Relaxed structures: Cmcm SnSe(010) on P42/mnm SnO2(110)

5 cells of SnSe(010) on 4 of SnO2(110), with [201] along [1-12]; the film is strained by −0.1% and −4.2% in the plane and +1.1% along its normal. The learned potential PET-MAD placed the film on the substrate, for up to three pairs of terminations. DFT then relaxed up to 6 Å on each side of the interface, with the rest of the substrate held and the rest of the film rigid, and the same atoms of each slab alone.

The interface (96 O, 40 Se and 88 Sn atoms), relaxed in r2SCAN+rVV10:
224
Lattice="6.4097 6.7203 0 -6.4097 6.7203 0 0 0 56" pbc="T T F"
O -0.001 0 6.713
O -3.206 6.721 6.713
O -0.001 6.721 6.713
O 3.204 6.721 6.713
O -1.602 2.111 7.886
O 1.602 2.111 7.886
O -1.603 4.6 7.883
O 1.602 4.6 7.883
Sn -4.808 6.716 7.878
Sn -1.603 6.716 7.878
Sn 1.602 6.716 7.878
Sn 4.807 6.716 7.878
O -1.602 8.831 7.886
O 1.602 8.831 7.886
O -1.603 11.32 7.883
O 1.602 11.32 7.883
Sn -0.001 3.356 8.148
Sn -3.206 10.076 8.148
Sn -0.001 10.076 8.148
Sn 3.204 10.076 8.148
O -3.203 6.716 9.325
O 0.001 6.716 9.325
O 3.206 6.716 9.325
O 0.001 13.437 9.325
O -0.001 3.359 10.141
O 3.204 3.359 10.141
O 0 10.08 10.141
O 3.204 10.08 10.141
O -4.807 5.403 11.42
O -1.602 5.403 11.42
O 1.602 5.403 11.42
O 4.807 5.403 11.42
Sn -3.205 6.718 11.372
Sn 0 6.718 11.372
Sn 3.205 6.718 11.372
O -4.807 8.033 11.419
O -1.602 8.033 11.419
O 1.602 8.033 11.419
O 4.807 8.033 11.419
Sn 0 13.438 11.372
Sn -1.603 3.358 11.461
Sn 1.602 3.358 11.461
Sn -1.603 10.078 11.461
Sn 1.602 10.078 11.461
O -3.205 3.36 12.718
O 0 3.36 12.718
O 3.205 3.36 12.718
O 0 10.08 12.718
O 0 0 13.466
O -3.205 6.72 13.466
O 0 6.72 13.466
O 3.205 6.72 13.466
O -1.602 2.054 14.772
O 1.602 2.054 14.772
Sn -3.205 3.36 14.772
Sn 0 3.36 14.772
Sn 3.205 3.36 14.772
O -1.602 4.666 14.772
O 1.602 4.666 14.772
Sn -4.807 6.72 14.772
Sn -1.602 6.72 14.772
Sn 1.602 6.72 14.772
Sn 4.807 6.72 14.772
O -1.602 8.774 14.772
O 1.602 8.774 14.772
Sn 0 10.08 14.772
O -1.602 11.386 14.772
O 1.602 11.386 14.772
O 0 0 16.078
O -3.205 6.72 16.078
O 0 6.72 16.078
O 3.205 6.72 16.078
O -3.205 3.36 16.826
O 0 3.36 16.826
O 3.205 3.36 16.826
O 0 10.08 16.826
Sn 0 0 18.132
Sn -1.602 3.36 18.132
Sn 1.602 3.36 18.132
O -4.807 5.414 18.132
O -1.602 5.414 18.132
O 1.602 5.414 18.132
O 4.807 5.414 18.132
Sn -3.205 6.72 18.132
Sn 0 6.72 18.132
Sn 3.205 6.72 18.132
O -4.807 8.026 18.132
O -1.602 8.026 18.132
O 1.602 8.026 18.132
O 4.807 8.026 18.132
Sn -1.602 10.08 18.132
Sn 1.602 10.08 18.132
O -3.205 3.36 19.438
O 0 3.36 19.438
O 3.205 3.36 19.438
O 0 10.08 19.438
O 0 0 20.186
O -3.205 6.72 20.186
O 0 6.72 20.186
O 3.205 6.72 20.186
O -1.602 2.052 21.48
O 1.599 2.053 21.491
Sn -0.005 3.365 21.469
O -1.611 4.67 21.482
O 1.605 4.671 21.486
Sn -4.799 6.722 21.505
Sn -1.614 6.723 21.469
Sn 1.613 6.723 21.476
Sn 4.798 6.722 21.488
O -1.595 8.771 21.461
O 1.601 8.775 21.487
Sn -3.198 10.078 21.465
Sn -0.001 10.084 21.498
Sn 3.205 10.076 21.502
O -1.601 11.395 21.474
O 1.609 11.389 21.509
O -3.174 6.734 22.837
O -0.005 6.729 22.763
O 3.191 6.756 22.839
O -0.016 13.421 22.784
O -0.024 3.405 23.504
O -3.17 10.074 23.481
O 3.217 10.025 23.559
O -0.013 10.053 23.552
Sn 1.621 3.357 24.746
O -4.779 5.41 24.823
Sn -0.007 6.689 24.751
O -4.844 8.003 24.773
Sn 0.005 13.405 24.804
Sn -1.569 3.343 24.883
O 1.577 5.439 24.874
O 4.778 5.438 24.898
Sn -3.211 6.753 24.932
Sn 3.189 6.758 24.924
O 4.849 8.008 24.946
Sn -1.626 10.093 24.889
Sn 1.604 10.082 24.883
O -1.584 5.428 24.972
O -1.543 8.008 24.983
O 1.517 8.026 25.018
O 0.095 3.297 26.112
O 3.136 3.308 26.075
O -3.161 3.39 26.165
O -0.014 10.265 26.16
Se -3.599 6.883 27.595
Sn 0.148 11.934 27.723
Sn 1.267 2.931 27.974
Sn 2.907 6.872 28.061
Sn -2.517 4.166 28.169
Se 0.301 5.839 28.185
Sn -1.235 8.326 28.155
Se -1.165 1.677 28.669
Se 4.089 4.471 28.671
Se 1.457 9.736 28.756
Se 0.421 12.661 30.616
Se 2.744 7.149 30.8
Se -1.313 8.358 30.883
Sn 0.168 5.975 31.02
Se 1.534 3.139 31.131
Se -2.376 4.497 31.193
Sn 4.158 4.832 31.347
Sn -1.072 2.047 31.381
Sn 1.485 10.256 31.419
Sn -3.784 7.465 31.768
Sn 0.701 1 34.284
Sn 1.983 5.032 34.284
Sn -1.863 6.376 34.284
Sn 3.265 9.064 34.284
Sn -0.581 10.408 34.284
Se -0.577 3.686 34.591
Se -4.423 5.03 34.591
Se 4.551 6.375 34.591
Se 0.705 7.719 34.591
Se -3.141 9.063 34.591
Se 0.707 1.003 37.01
Se 1.989 5.035 37.01
Se -1.857 6.379 37.01
Se 3.27 9.067 37.01
Se -0.575 10.411 37.01
Sn -0.579 3.69 37.319
Sn -4.425 5.035 37.319
Sn 4.549 6.378 37.319
Sn 0.703 7.723 37.319
Sn -3.143 9.067 37.319
Sn 1.342 3.016 40.219
Sn -2.504 4.36 40.219
Sn 2.624 7.048 40.219
Sn -1.222 8.392 40.219
Sn 0.06 12.424 40.219
Se -1.218 1.67 40.527
Se 3.91 4.359 40.527
Se 0.064 5.703 40.527
Se -3.782 7.047 40.527
Se 1.346 9.735 40.527
Se 1.348 3.019 42.946
Se -2.498 4.363 42.946
Se 2.629 7.051 42.946
Se -1.216 8.395 42.946
Se 0.066 12.427 42.946
Sn -1.22 1.674 43.254
Sn 3.908 4.362 43.254
Sn 0.062 5.707 43.254
Sn -3.784 7.051 43.254
Sn 1.344 9.739 43.254
Sn 0.674 0.972 46.191
Sn 1.956 5.004 46.191
Sn -1.89 6.348 46.191
Sn 3.238 9.036 46.191
Sn -0.608 10.38 46.191
Se -0.58 3.674 46.503
Se -4.426 5.018 46.503
Se 4.547 6.362 46.503
Se 0.702 7.706 46.503
Se -3.144 9.05 46.503
Se 0.702 0.978 48.906
Se 1.984 5.01 48.906
Se -1.861 6.354 48.906
Se 3.266 9.042 48.906
Se -0.58 10.386 48.906
Sn -0.586 3.667 49.223
Sn -4.432 5.011 49.223
Sn 4.541 6.355 49.223
Sn 0.696 7.699 49.223
Sn -3.15 9.043 49.223

The strained slab of Cmcm SnSe(010) alone (40 Se and 40 Sn atoms), relaxed in r2SCAN+rVV10:
80
Lattice="6.4097 6.7203 0 -6.4097 6.7203 0 0 0 34.56" pbc="T T F"
Sn 1.079 2.844 6.84
Sn -2.767 4.188 6.84
Sn 2.361 6.876 6.84
Sn -1.485 8.22 6.839
Sn -0.203 12.252 6.84
Se -1.489 1.694 7.203
Se 3.638 4.381 7.203
Se -0.208 5.726 7.203
Se -4.054 7.07 7.203
Se 1.074 9.758 7.203
Se 1.073 3.03 9.558
Se -2.773 4.374 9.557
Se 2.355 7.062 9.558
Se -1.491 8.406 9.557
Se -0.209 12.438 9.558
Sn 3.633 4.172 9.928
Sn -0.212 5.516 9.928
Sn -4.058 6.86 9.928
Sn 4.915 8.204 9.928
Sn 1.069 9.548 9.928
Sn 0.549 1.082 12.796
Sn 1.831 5.114 12.796
Sn -2.015 6.458 12.796
Sn 3.113 9.146 12.796
Sn -0.733 10.49 12.796
Se -0.729 3.769 13.104
Se -4.575 5.113 13.104
Se 4.399 6.457 13.104
Se 0.553 7.801 13.104
Se -3.293 9.145 13.104
Se 0.555 1.085 15.523
Se 1.837 5.117 15.523
Se -2.009 6.461 15.523
Se 3.119 9.149 15.523
Se -0.727 10.493 15.523
Sn -0.731 3.772 15.831
Sn -4.576 5.117 15.831
Sn 4.397 6.461 15.831
Sn 0.551 7.805 15.831
Sn -3.294 9.149 15.831
Sn 1.19 3.098 18.732
Sn -2.655 4.442 18.732
Sn 2.472 7.13 18.732
Sn -1.373 8.474 18.732
Sn -0.092 12.506 18.732
Se -1.37 1.752 19.04
Se 3.758 4.441 19.04
Se -0.088 5.785 19.04
Se -3.934 7.129 19.04
Se 1.194 9.817 19.04
Se 1.196 3.101 21.459
Se -2.65 4.445 21.459
Se 2.478 7.133 21.459
Se -1.368 8.477 21.459
Se -0.086 12.509 21.459
Sn -1.372 1.756 21.767
Sn 3.756 4.444 21.767
Sn -0.09 5.789 21.767
Sn -3.935 7.133 21.767
Sn 1.192 9.821 21.767
Sn 0.522 1.054 24.703
Sn 1.804 5.086 24.703
Sn -2.042 6.43 24.703
Sn 3.086 9.118 24.703
Sn -0.76 10.462 24.703
Se -0.732 3.756 25.016
Se -4.578 5.1 25.016
Se 4.396 6.444 25.016
Se 0.55 7.788 25.016
Se -3.296 9.132 25.016
Se 0.551 1.06 27.419
Se 1.833 5.092 27.419
Se -2.013 6.436 27.419
Se 3.115 9.124 27.419
Se -0.731 10.468 27.419
Sn -0.738 3.749 27.735
Sn -4.584 5.093 27.735
Sn 4.389 6.437 27.735
Sn 0.544 7.781 27.735
Sn -3.302 9.125 27.735
